Relaxed crystal structures

BaAg3Al2 (Cmcm), relaxed in r2SCAN:
{"group": "Cmcm", "cell": {"a": 11.107, "b": 8.773, "c": 5.514}, "sites": [["Ba", "4c", 0, 0.1745, 0.25], ["Ag", "4c", 0, 0.5642, 0.25], ["Ag", "8g", 0.1999, 0.7732, 0.25], ["Al", "8e", 0.2958, 0, 0]]}

TiCo3Al2 (P-3m1), relaxed in r2SCAN:
{"group": "P-3m1", "cell": {"a": 4.06, "c": 4.995}, "sites": [["Ti", "1a", 0, 0, 0], ["Co", "1b", 0, 0, 0.5], ["Co", "2d", "1/3", "2/3", 0.835], ["Al", "2d", "1/3", "2/3", 0.3385]]}

Ti3TaAl2 (P-6m2), relaxed in r2SCAN:
{"group": "P-6m2", "cell": {"a": 4.572, "c": 5.49}, "sites": [["Ti", "2g", 0, 0, 0.2449], ["Ta", "1c", "1/3", "2/3", 0], ["Al", "1e", "2/3", "1/3", 0], ["Al", "1d", "1/3", "2/3", 0.5], ["Ti", "1f", "2/3", "1/3", 0.5]]}

Ti3WAl2 (P-3m1), relaxed in r2SCAN:
{"group": "P-3m1", "cell": {"a": 4.477, "c": 5.509}, "sites": [["Ti", "1a", 0, 0, 0], ["Ti", "2d", "1/3", "2/3", 0.3194], ["W", "1b", 0, 0, 0.5], ["Al", "2d", "1/3", "2/3", 0.8012]]}

Ti3ReAl2 (P-3m1), relaxed in r2SCAN:
{"group": "P-3m1", "cell": {"a": 4.435, "c": 5.456}, "sites": [["Ti", "1a", 0, 0, 0], ["Ti", "2d", "1/3", "2/3", 0.3192], ["Re", "1b", 0, 0, 0.5], ["Al", "2d", "1/3", "2/3", 0.8036]]}

Ti3MoAl2 (P-3m1), relaxed in r2SCAN:
{"group": "P-3m1", "cell": {"a": 4.476, "c": 5.51}, "sites": [["Ti", "1a", 0, 0, 0], ["Ti", "2d", "1/3", "2/3", 0.3238], ["Mo", "1b", 0, 0, 0.5], ["Al", "2d", "1/3", "2/3", 0.8061]]}

Zr3Al2Si (Cmcm), relaxed in r2SCAN:
{"group": "Cmcm", "cell": {"a": 3.832, "b": 10.279, "c": 11.707}, "sites": [["Zr", "4c", 0, 0.151, 0.25], ["Zr", "8f", 0, 0.1424, 0.5895], ["Si", "4c", 0, 0.427, 0.25], ["Al", "8f", 0, 0.4191, 0.5831]]}

Zr3Al2Ge (Cmcm), relaxed in r2SCAN:
{"group": "Cmcm", "cell": {"a": 3.86, "b": 10.317, "c": 11.757}, "sites": [["Zr", "4c", 0, 0.1488, 0.25], ["Zr", "8f", 0, 0.1431, 0.5865], ["Ge", "4c", 0, 0.4238, 0.25], ["Al", "8f", 0, 0.4183, 0.583]]}

Zr3NbAl2 (P-3m1), relaxed in r2SCAN:
{"group": "P-3m1", "cell": {"a": 4.86, "c": 5.769}, "sites": [["Zr", "1a", 0, 0, 0], ["Zr", "2d", "1/3", "2/3", 0.2709], ["Nb", "1b", 0, 0, 0.5], ["Al", "2d", "1/3", "2/3", 0.7604]]}

Zr3Al2Si (C2/c), relaxed in r2SCAN:
{"group": "C2/c", "cell": {"a": 8.673, "b": 10.262, "c": 8.635, "beta": 143.12}, "sites": [["Zr", "4e", 0, 0.1475, 0.25], ["Zr", "8f", 0.6589, 0.1435, 0.5829], ["Si", "4e", 0, 0.4225, 0.25], ["Al", "8f", 0.6657, 0.4209, 0.5776]]}

Zr3Al2Si (Pnma), relaxed in r2SCAN:
{"group": "Pnma", "cell": {"a": 7.277, "b": 11.554, "c": 5.49}, "sites": [["Zr", "4c", 0.1749, 0.25, 0.113], ["Zr", "8d", 0.1796, 0.5891, 0.1299], ["Si", "4c", 0.0372, 0.25, 0.6292], ["Al", "8d", 0.0407, 0.5835, 0.6431]]}

Zr3Al2Si (Fddd), relaxed in r2SCAN:
{"group": "Fddd", "origin": 1, "cell": {"a": 5.475, "b": 16.41, "c": 20.54}, "sites": [["Zr", "16g", 0, 0, 0.3011], ["Zr", "32h", 0.0055, 0.3368, 0.3035], ["Si", "16g", 0, 0, 0.1635], ["Al", "32h", -0.0045, 0.3308, 0.1645]]}
